Relaxed point defects in As2O3 (Fd-3m)

Each is one defect in a periodic cell, named by the atoms that it adds and removes. Nearby atoms may have rearranged, and its site needn't be the most stable one. Unless it was free, the lattice is the bulk crystal's, which may come from another functional.

Si in place of one As atom (As63O96Si, charge -1), relaxed in r2SCAN+rVV10:
160
Lattice="-10.9246 0 10.9246 0 10.9246 10.9246 -10.9246 10.9246 0" pbc="T T T"
O -0.555 1.386 1.385
O -4.098 4.894 1.363
O -6.029 6.825 1.362
O -9.536 10.369 1.387
As -5.245 5.679 2.517
As -10.649 11.199 2.564
As -2.504 2.949 2.948
As -7.975 8.422 2.948
O -4.096 6.826 3.297
O -9.508 12.341 3.297
O -3.303 4.1 4.099
O -6.823 7.624 4.1
O -8.75 9.554 4.115
O -12.298 13.098 4.116
O -4.099 1.363 4.895
O -9.561 6.827 4.895
As -2.517 5.253 5.251
As -5.67 8.409 5.251
As -7.965 10.717 5.25
As -11.135 13.882 5.252
As -5.246 2.518 5.679
As -8.406 5.68 5.679
As -10.706 7.983 5.678
As -13.867 11.143 5.678
O -6.822 9.547 6.05
O -12.305 15.025 6.051
O -6.029 1.363 6.825
O -4.097 3.298 6.826
O -9.561 4.896 6.826
O -11.493 6.831 6.829
O -7.625 6.827 6.827
O -0.561 6.834 6.833
O -9.56 8.764 6.834
O -15.019 10.356 6.83
O -4.087 10.366 6.837
O -13.086 12.287 6.834
O -6.025 12.3 6.837
O -9.55 15.821 6.836
O -6.824 4.1 7.623
O -12.288 9.563 7.629
As -10.705 5.679 7.981
As -8.402 7.978 7.977
As -16.171 11.143 7.981
As -5.238 11.15 7.983
As -13.872 13.446 7.977
As -10.702 16.608 7.98
As -7.976 2.948 8.421
As -5.672 5.251 8.409
As -13.438 8.412 8.411
As -2.498 8.427 8.427
As -11.137 10.713 8.41
As -7.975 13.875 8.408
O -9.561 6.835 8.762
O -15.014 12.287 8.762
O -4.092 12.304 8.769
O -9.547 17.754 8.766
O -6.824 6.051 9.546
O -15.796 15.023 9.546
O -8.751 4.116 9.552
O -12.288 7.629 9.562
O -14.221 9.563 9.561
O -10.354 9.564 9.564
O -3.286 9.576 9.575
O -12.286 11.497 9.563
O -17.733 13.097 9.552
O -6.828 13.091 9.565
O -8.76 15.022 9.563
O -12.274 18.561 9.576
O -9.538 1.386 10.368
O -15.019 6.83 10.356
O -4.09 6.835 10.365
O -9.557 12.293 10.359
As -7.967 5.251 10.715
As -11.137 8.41 10.712
As -13.439 10.712 10.712
As -2.489 10.728 10.728
As -16.597 13.88 10.716
As -5.674 13.875 10.712
As -7.976 16.176 10.711
As -11.119 19.356 10.728
As -13.867 5.677 11.143
As -16.171 7.982 11.143
As -5.24 7.982 11.148
As -8.406 11.142 11.142
As -10.707 13.444 11.142
As -13.868 16.609 11.149
As -10.651 2.564 11.197
As -19.284 11.199 11.199
O -12.286 9.564 11.495
O -6.828 15.022 11.497
O -17.706 15.066 11.461
O -12.283 20.487 11.505
O -9.509 3.298 12.339
O -13.086 6.833 12.287
O -6.027 6.836 12.299
O -15.013 8.762 12.287
O -4.094 8.768 12.302
O -9.557 10.359 12.292
O -18.55 12.341 12.34
O -11.49 12.292 12.291
O -7.622 12.292 12.292
O -9.556 14.226 12.292
O -15.013 15.822 12.3
O -13.081 17.755 12.303
O -12.298 4.116 13.098
O -17.731 9.553 13.097
O -6.828 9.564 13.091
O -12.285 15.022 13.091
As -13.871 7.977 13.446
As -10.707 11.142 13.443
As -8.406 13.443 13.442
As -16.179 16.595 13.448
Si -19.309 13.465 13.463
As -13.868 18.906 13.451
As -11.135 5.253 13.881
As -7.976 8.408 13.874
As -16.594 10.715 13.88
As -5.674 10.712 13.874
As -13.441 13.874 13.875
As -11.138 16.176 13.874
O -9.556 12.292 14.225
O -15.019 17.755 14.231
O -12.305 6.053 15.024
O -15.794 9.546 15.024
O -8.76 9.565 15.021
O -6.828 11.498 15.021
O -12.284 13.091 15.022
O -14.219 15.026 15.024
O -10.351 15.023 15.022
O -12.286 16.958 15.024
O -17.75 18.555 15.025
O -15.817 20.489 15.026
O -17.704 11.462 15.065
O -21.315 15.068 15.068
O -9.551 6.836 15.822
O -15.01 12.301 15.824
As -7.976 10.712 16.175
As -11.136 13.875 16.176
As -13.437 16.175 16.174
As -16.6 19.337 16.175
As -10.702 7.981 16.608
As -13.865 11.151 16.612
As -16.177 13.45 16.596
As -19.327 16.594 16.594
O -12.285 15.026 16.957
O -17.749 20.488 16.957
O -9.547 8.767 17.754
O -13.078 12.305 17.759
O -15.017 14.233 17.756
O -18.543 17.753 17.754
O -12.273 9.575 18.562
O -17.75 15.025 18.555
As -13.866 13.454 18.908
As -19.323 18.905 18.905
As -16.6 16.175 19.337
As -11.118 10.726 19.357
O -12.283 11.504 20.487
O -15.817 15.026 20.489
O -17.75 16.958 20.487
O -21.266 20.486 20.489

Si in place of one As atom (As63O96Si, charge +1), loosely relaxed in r2SCAN+rVV10:
160
Lattice="-10.9246 0 10.9246 0 10.9246 10.9246 -10.9246 10.9246 0" pbc="T T T"
O -0.575 1.349 1.348
O -9.575 10.344 1.349
O -4.093 4.891 1.368
O -6.033 6.83 1.367
As -5.249 5.675 2.514
As -10.808 11.04 2.459
As -2.516 2.937 2.937
As -7.987 8.406 2.939
O -9.581 12.263 3.249
O -4.097 6.827 3.302
O -3.285 4.084 4.084
O -6.84 7.638 4.087
O -8.789 9.582 4.064
O -12.266 13.059 4.063
O -4.093 1.367 4.892
O -9.557 6.83 4.892
As -2.502 5.233 5.234
As -5.69 8.421 5.236
As -7.992 10.719 5.234
As -11.129 13.855 5.234
As -5.249 2.513 5.674
As -8.41 5.674 5.675
As -10.713 7.974 5.679
As -13.875 11.135 5.68
O -6.844 9.575 6.008
O -12.273 15.003 6.007
O -6.032 1.367 6.83
O -4.096 3.301 6.826
O -9.556 4.891 6.831
O -11.496 6.825 6.825
O -7.621 6.826 6.828
O -0.576 6.817 6.818
O -9.557 8.761 6.822
O -4.106 10.348 6.817
O -15.023 10.351 6.827
O -13.087 12.291 6.822
O -6.039 12.287 6.812
O -9.562 15.809 6.817
O -6.839 4.086 7.637
O -12.291 9.556 7.622
As -10.712 5.679 7.973
As -8.412 7.978 7.978
As -16.17 11.136 7.974
As -5.261 11.137 7.966
As -13.87 13.436 7.978
As -10.712 16.588 7.969
As -7.985 2.938 8.404
As -5.689 5.235 8.421
As -13.442 8.406 8.407
As -2.53 8.396 8.396
As -11.14 10.707 8.409
As -7.98 13.868 8.408
O -9.556 6.821 8.761
O -15.027 12.291 8.761
O -4.098 12.275 8.754
O -9.573 17.751 8.756
O -3.304 9.55 9.549
O -12.301 18.547 9.55
O -8.788 4.063 9.58
O -6.844 6.008 9.574
O -12.292 7.62 9.558
O -14.228 9.557 9.557
O -10.356 9.554 9.556
O -12.293 11.492 9.554
O -17.784 13.061 9.579
O -6.826 13.084 9.554
O -15.841 15.006 9.575
O -8.764 15.022 9.553
O -9.574 1.346 10.345
O -4.107 6.817 10.349
O -15.024 6.826 10.353
O -9.56 12.288 10.353
As -7.992 5.233 10.718
As -11.141 8.408 10.708
As -13.44 10.708 10.707
As -2.543 10.696 10.695
As -16.613 13.856 10.717
As -5.68 13.868 10.707
As -7.979 16.167 10.707
As -11.154 19.306 10.696
As -10.807 2.457 11.037
As -19.392 11.033 11.036
As -13.875 5.679 11.136
As -16.171 7.974 11.136
As -5.262 7.967 11.137
As -8.411 11.137 11.138
As -10.711 13.438 11.137
As -13.88 16.587 11.137
O -12.294 9.555 11.492
O -17.788 14.983 11.519
O -6.826 15.021 11.49
O -12.28 20.495 11.492
O -9.58 3.25 12.261
O -13.088 6.822 12.292
O -6.039 6.812 12.286
O -15.028 8.762 12.292
O -4.098 8.754 12.275
O -9.56 10.352 12.289
O -18.594 12.258 12.259
O -11.496 12.288 12.288
O -7.625 12.287 12.289
O -9.56 14.223 12.288
O -15.033 15.808 12.286
O -13.092 17.749 12.276
O -12.266 4.063 13.061
O -17.787 9.58 13.062
O -6.827 9.553 13.085
Si -19.708 13.057 13.055
O -12.295 15.022 13.085
As -13.87 7.979 13.436
As -10.711 11.137 13.438
As -8.41 13.438 13.439
As -16.175 16.595 13.442
As -13.881 18.891 13.433
As -11.128 5.233 13.857
As -7.98 8.407 13.869
As -16.616 10.718 13.856
As -5.681 10.706 13.869
As -13.441 13.868 13.868
As -11.141 16.167 13.87
O -9.56 12.288 14.223
O -15.025 17.746 14.219
O -12.272 6.007 15.005
O -15.843 9.575 15.006
O -8.765 9.553 15.022
O -17.79 11.521 14.984
O -6.827 11.491 15.021
O -12.295 13.084 15.023
O -21.251 14.983 14.985
O -14.229 15.02 15.019
O -10.358 15.021 15.023
O -12.294 16.956 15.018
O -17.754 18.544 15.02
O -15.818 20.479 15.019
O -9.561 6.814 15.811
O -15.033 12.286 15.809
As -7.979 10.707 16.167
As -11.142 13.868 16.168
As -13.443 16.17 16.171
As -16.602 19.329 16.171
As -10.711 7.967 16.588
As -13.88 11.136 16.587
As -16.175 13.442 16.596
As -19.33 16.596 16.599
O -12.293 15.018 16.956
O -17.755 20.479 16.955
O -15.025 14.219 17.746
O -18.553 17.747 17.749
O -9.573 8.755 17.751
O -13.092 12.274 17.75
O -12.301 9.549 18.548
O -17.754 15.019 18.545
As -13.881 13.433 18.891
As -19.34 18.892 18.893
As -11.154 10.696 19.307
As -16.603 16.17 19.33
O -12.28 11.494 20.495
O -15.817 15.018 20.48
O -17.755 16.956 20.479
O -21.282 20.495 20.496

Si in place of one As atom (As63O96Si, atomic moments summing to 0.5 μB), relaxed in r2SCAN+rVV10:
160
Lattice="-10.9246 0 10.9246 0 10.9246 10.9246 -10.9246 10.9246 0" pbc="T T T"
O -0.561 1.37 1.371
O -4.093 4.896 1.37
O -6.028 6.831 1.369
O -9.551 10.361 1.372
As -5.244 5.681 2.519
As -10.708 11.139 2.524
As -2.504 2.949 2.949
As -7.974 8.421 2.95
O -4.094 6.83 3.304
O -9.541 12.307 3.27
O -3.292 4.098 4.097
O -6.826 7.633 4.099
O -8.758 9.573 4.1
O -12.278 13.09 4.1
O -4.094 1.369 4.895
O -9.556 6.832 4.896
As -2.51 5.249 5.248
As -5.675 8.415 5.25
As -7.968 10.72 5.253
As -11.13 13.88 5.254
As -5.245 2.519 5.679
As -8.406 5.68 5.681
As -10.706 7.981 5.681
As -13.869 11.143 5.681
O -6.825 9.562 6.038
O -12.288 15.023 6.038
O -6.029 1.369 6.831
O -4.095 3.304 6.829
O -9.555 4.896 6.833
O -11.49 6.831 6.831
O -7.621 6.83 6.831
O -0.566 6.832 6.832
O -9.555 8.764 6.831
O -15.018 10.359 6.831
O -4.09 10.359 6.834
O -13.085 12.293 6.831
O -6.026 12.293 6.833
O -9.555 15.822 6.833
O -6.827 4.098 7.633
O -12.288 9.562 7.627
As -10.706 5.681 7.982
As -8.405 7.98 7.982
As -16.169 11.144 7.981
As -5.241 11.144 7.983
As -13.87 13.445 7.98
As -10.705 16.607 7.982
As -7.976 2.95 8.421
As -5.677 5.249 8.415
As -13.438 8.413 8.411
As -2.512 8.413 8.413
As -11.138 10.712 8.412
As -7.974 13.875 8.412
O -9.556 6.83 8.766
O -15.019 12.294 8.765
O -4.09 12.293 8.768
O -9.556 17.758 8.767
O -8.76 4.1 9.572
O -6.827 6.037 9.562
O -12.288 7.628 9.563
O -14.222 9.563 9.561
O -10.353 9.562 9.563
O -3.295 9.564 9.563
O -12.288 11.497 9.561
O -17.75 13.091 9.573
O -6.825 13.091 9.564
O -15.812 15.024 9.562
O -8.759 15.025 9.563
O -12.286 18.554 9.564
O -9.552 1.371 10.361
O -15.018 6.831 10.358
O -4.092 6.832 10.358
O -9.556 12.293 10.358
As -7.969 5.252 10.721
As -11.138 8.413 10.713
As -13.437 10.713 10.712
As -2.512 10.712 10.714
As -16.596 13.88 10.721
As -5.674 13.875 10.714
As -7.974 16.175 10.713
As -11.136 19.336 10.714
As -10.709 2.522 11.139
As -13.869 5.68 11.143
As -16.168 7.981 11.143
As -5.243 7.982 11.143
As -19.324 11.139 11.139
As -8.406 11.143 11.142
As -10.707 13.443 11.142
As -13.867 16.606 11.144
O -12.288 9.562 11.497
O -17.741 15.033 11.5
O -6.824 15.025 11.498
O -12.283 20.489 11.499
O -9.541 3.268 12.307
O -13.084 6.83 12.294
O -6.026 6.833 12.294
O -15.018 8.764 12.293
O -4.091 8.767 12.293
O -9.556 10.358 12.294
O -18.579 12.307 12.307
O -11.491 12.293 12.292
O -7.622 12.292 12.293
O -9.556 14.227 12.292
O -15.016 15.822 12.295
O -13.082 17.757 12.294
O -12.278 4.099 13.09
O -17.749 9.572 13.091
O -6.825 9.563 13.09
O -12.286 15.025 13.09
Si -19.483 13.289 13.29
As -13.868 7.98 13.445
As -10.706 11.143 13.443
As -8.406 13.443 13.443
As -16.169 16.604 13.444
As -13.868 18.906 13.445
As -11.13 5.251 13.88
As -7.975 8.412 13.874
As -16.597 10.72 13.881
As -5.675 10.713 13.874
As -13.437 13.875 13.875
As -11.137 16.175 13.875
O -9.556 12.293 14.228
O -15.018 17.756 14.228
O -12.288 6.037 15.022
O -15.812 9.562 15.025
O -8.759 9.564 15.024
O -17.741 11.5 15.033
O -6.825 11.498 15.024
O -12.286 13.091 15.026
O -21.275 15.032 15.034
O -14.221 15.026 15.025
O -10.352 15.025 15.026
O -12.287 16.959 15.025
O -17.749 18.554 15.026
O -15.815 20.488 15.026
O -9.556 6.833 15.822
O -15.015 12.294 15.823
As -7.975 10.714 16.174
As -11.136 13.875 16.176
As -13.436 16.175 16.176
As -16.599 19.338 16.176
As -10.706 7.982 16.606
As -13.866 11.144 16.607
As -16.169 13.444 16.604
As -19.331 16.604 16.603
O -12.286 15.025 16.96
O -17.75 20.488 16.96
O -9.556 8.767 17.757
O -13.081 12.293 17.759
O -15.017 14.227 17.756
O -18.547 17.755 17.756
O -12.286 9.563 18.554
O -17.749 15.025 18.553
As -13.867 13.444 18.907
As -19.33 18.906 18.905
As -11.136 10.712 19.337
As -16.599 16.175 19.337
O -12.284 11.498 20.49
O -15.815 15.025 20.489
O -17.75 16.959 20.487
O -21.276 20.489 20.49

Si in place of one As atom (As31O48Si, charge +1), loosely relaxed in HSE06:
80
Lattice="0 10.9246 0 -10.9246 0 0 0 0 10.9246" pbc="T T T"
As -8.458 0.128 0.131
As -10.787 2.466 0.13
As -2.948 5.689 0.23
As -5.237 7.978 0.231
O -6.847 4.077 0.589
O -1.327 9.597 0.587
O -7.662 1.347 1.346
O -9.57 3.261 1.347
O -0.554 1.362 1.358
O -4.09 4.912 1.378
O -6.013 6.835 1.379
O -2.165 6.84 1.369
O -4.086 8.761 1.37
O -9.564 10.367 1.36
Si -8.79 2.129 2.125
O -1.34 4.086 2.163
O -6.841 9.584 2.164
As -10.79 0.135 2.467
As -5.233 5.692 2.525
As -2.944 7.981 2.519
As -0.2 5.244 2.949
As -5.682 10.725 2.949
As -2.505 2.96 2.955
As -7.967 8.418 2.958
O -9.571 1.351 3.256
O -4.086 6.839 3.301
O -6.847 0.59 4.076
O -1.34 2.166 4.081
O -10.336 4.08 4.078
O -3.267 4.103 4.101
O -1.34 6.015 4.094
O -6.821 7.66 4.103
O -8.758 9.585 4.083
O -4.91 9.586 4.094
O -4.088 1.38 4.909
O -9.545 6.837 4.912
As -0.2 2.951 5.241
As -2.487 5.249 5.247
As -5.675 8.439 5.249
As -7.974 10.727 5.242
As -2.946 0.233 5.685
As -5.231 2.527 5.688
As -8.399 5.693 5.692
As -10.693 7.978 5.688
O -1.34 4.095 6.013
O -6.829 9.587 6.013
O -6.011 1.381 6.832
O -2.163 1.372 6.836
O -4.085 3.303 6.836
O -9.546 4.913 6.835
O -7.623 6.839 6.839
O -0.553 6.835 6.833
O -9.555 8.761 6.839
O -4.089 10.374 6.832
O -6.821 4.105 7.656
O -1.35 9.574 7.657
As -5.235 0.232 7.974
As -2.943 2.522 7.978
As -10.695 5.689 7.976
As -8.405 7.981 7.981
As -7.964 2.958 8.416
As -5.676 5.251 8.437
As -2.502 8.424 8.422
As -0.208 10.714 8.411
O -4.084 1.371 8.758
O -9.556 6.839 8.76
O -1.325 0.588 9.594
O -6.838 2.165 9.582
O -8.758 4.082 9.583
O -4.909 4.097 9.583
O -6.83 6.013 9.585
O -1.351 7.66 9.573
O -10.336 9.596 9.595
O -3.265 9.575 9.572
O -9.561 1.359 10.365
O -4.091 6.835 10.372
As -5.681 2.952 10.722
As -7.975 5.241 10.725
As -0.21 8.413 10.714
As -2.509 10.716 10.713

Si in place of one As atom (As31O48Si, atomic moments summing to 0.5 μB), loosely relaxed in HSE06:
80
Lattice="0 10.9246 0 -10.9246 0 0 0 0 10.9246" pbc="T T T"
As -8.403 0.224 0.222
As -10.701 2.52 0.221
As -2.952 5.687 0.218
As -5.239 7.975 0.219
O -6.816 4.11 0.555
O -1.36 9.563 0.559
O -7.66 1.386 1.383
O -0.549 1.372 1.37
O -9.539 3.264 1.383
O -4.097 4.902 1.359
O -6.023 6.83 1.359
O -2.172 6.829 1.365
O -4.096 8.753 1.366
O -9.551 10.375 1.371
O -1.354 4.097 2.172
O -6.825 9.572 2.174
Si -8.563 2.362 2.359
As -10.701 0.223 2.519
As -5.247 5.679 2.501
As -2.957 7.967 2.513
As -2.501 2.948 2.946
As -7.975 8.425 2.946
As -0.215 5.249 2.956
As -5.672 10.712 2.957
O -9.539 1.386 3.262
O -4.103 6.822 3.288
O -6.813 0.557 4.109
O -1.354 2.175 4.095
O -10.368 4.11 4.107
O -3.284 4.092 4.09
O -1.371 6.022 4.096
O -6.832 7.642 4.09
O -8.748 9.572 4.095
O -4.901 9.554 4.097
O -4.095 1.36 4.9
O -9.564 6.83 4.899
As -0.214 2.958 5.247
As -2.518 5.241 5.239
As -5.683 8.407 5.24
As -7.965 10.71 5.248
As -2.949 0.22 5.684
As -5.246 2.502 5.676
As -8.423 5.68 5.676
As -10.704 7.975 5.683
O -1.371 4.098 6.02
O -6.826 9.554 6.021
O -6.022 1.36 6.827
O -2.171 1.367 6.827
O -4.102 3.288 6.82
O -9.565 4.903 6.827
O -7.636 6.823 6.82
O -0.562 6.832 6.828
O -9.558 8.753 6.827
O -4.093 10.363 6.829
O -6.833 4.092 7.639
O -1.363 9.562 7.637
As -5.238 0.22 7.973
As -2.956 2.514 7.966
As -10.705 5.687 7.972
As -8.411 7.968 7.966
As -7.977 2.948 8.422
As -5.684 5.242 8.405
As -2.509 8.415 8.414
As -0.216 10.707 8.412
O -4.095 1.367 8.752
O -9.559 6.829 8.751
O -1.36 0.56 9.561
O -6.828 2.176 9.569
O -8.75 4.097 9.569
O -4.903 4.099 9.552
O -6.828 6.022 9.552
O -1.363 7.639 9.56
O -10.364 9.563 9.561
O -3.285 9.562 9.56
O -9.551 1.372 10.373
O -4.095 6.832 10.362
As -5.676 2.959 10.709
As -7.967 5.25 10.709
As -0.217 8.414 10.705
As -2.508 10.707 10.705

Si in place of one As atom (As31O48Si, charge -1), loosely relaxed in HSE06:
80
Lattice="0 10.9246 0 -10.9246 0 0 0 0 10.9246" pbc="T T T"
As -2.961 5.674 0.221
As -5.251 7.966 0.222
As -8.373 0.276 0.273
As -10.651 2.551 0.272
O -6.797 4.131 0.519
O -1.373 9.551 0.552
O -7.64 1.409 1.404
O -0.552 1.378 1.376
O -9.517 3.283 1.404
O -4.106 4.895 1.361
O -6.031 6.82 1.362
O -2.183 6.822 1.362
O -4.103 8.743 1.364
O -9.545 10.373 1.377
O -1.376 4.103 2.169
O -6.82 9.549 2.171
As -10.649 0.275 2.549
Si -8.397 2.529 2.525
As -5.263 5.662 2.508
As -2.964 7.96 2.514
As -2.505 2.943 2.94
As -0.221 5.237 2.948
As -7.981 8.419 2.941
As -5.685 10.703 2.95
O -9.516 1.408 3.282
O -4.11 6.814 3.283
O -6.793 0.522 4.128
O -1.375 2.172 4.1
O -10.403 4.13 4.126
O -3.295 4.087 4.086
O -1.384 6.027 4.087
O -6.836 7.631 4.088
O -8.75 9.55 4.101
O -4.896 9.54 4.09
O -4.104 1.361 4.893
O -9.562 6.82 4.892
As -0.221 2.952 5.234
As -2.519 5.234 5.231
As -5.689 8.405 5.235
As -7.971 10.705 5.235
As -2.958 0.222 5.673
As -5.262 2.509 5.66
As -8.416 5.663 5.66
As -10.703 7.965 5.671
O -1.384 4.09 6.025
O -6.833 9.541 6.026
O -6.029 1.362 6.818
O -2.182 1.364 6.82
O -4.11 3.282 6.813
O -9.563 4.895 6.817
O -7.642 6.815 6.813
O -0.559 6.821 6.818
O -9.562 8.743 6.819
O -4.103 10.366 6.82
O -6.837 4.089 7.629
O -1.362 9.562 7.634
As -5.25 0.221 7.964
As -2.964 2.515 7.959
As -10.704 5.673 7.962
As -8.412 7.96 7.958
As -7.983 2.942 8.416
As -5.689 5.236 8.403
As -2.506 8.42 8.417
As -0.213 10.71 8.42
O -4.102 1.364 8.741
O -9.563 6.821 8.741
O -1.372 0.554 9.55
O -6.823 2.174 9.547
O -8.752 4.103 9.547
O -4.898 4.091 9.539
O -6.835 6.028 9.538
O -10.37 9.55 9.549
O -1.363 7.636 9.559
O -3.288 9.563 9.56
O -9.546 1.379 10.371
O -4.105 6.821 10.366
As -5.689 2.952 10.703
As -7.974 5.238 10.702
As -0.215 8.422 10.708
As -2.501 10.71 10.709
